Monoclinic V2NPO from first principles

The formula and the starting structure were drawn at random, so another structure may well be more stable.

The geometry is from PBEsol (VASP, 520 eV cutoff) under symmetry constraints. Values from the machine-learned potential PET-OMAD-S follow a separate relaxation.

Computing times, on virtual CPUs of a shared server
Method | k-points | One run
PBEsol (VASP) | 8×15×7 | 3.8 min on 1 CPU
r2SCAN (VASP) | 8×15×7 | 3.9 min on 4 CPUs
PET-OMAD-S | n/a | under 1 s on 1 CPU
One run is the wall time to compute the 5-atom cell from scratch, at fixed geometry with those k-points, plus any analysis of its bands, orbitals and charges, which differs between methods.

A machine-learned potential finds that this structure, once disturbed, distorts and gains at least 177 meV per atom. The density of states is a broadened average over interpolated bands, and can be 20% or more from the value at the Fermi level itself. The formation energy's elemental references include orthorhombic P.

data_V2NPO
_symmetry_space_group_name_H-M 'P2/m'
_symmetry_Int_Tables_number 10
_cell_length_a 5.198
_cell_length_b 2.546
_cell_length_c 6
_cell_angle_alpha 90
_cell_angle_beta 114.31
_cell_angle_gamma 90
loop_
_atom_site_label
_atom_site_fract_x
_atom_site_fract_y
_atom_site_fract_z
N1 0 0 0.5
O1 0.5 0 0.5
P1 0 0 0
V1 0.1799 0.5 0.3738

Property | Method and value
Formation energy (eV/atom) | PBEsol gives −1.064
Volume per atom (Å³) | PBEsol gives 14.47, PET-OMAD-S gives 14.27
Density of states at E_F (states/eV per atom) | PBEsol gives 0.79

It has no band gap in PBEsol, and the states at the Fermi level are mainly V d.

At 0 K, PET-OMAD-S finds it unstable against strain.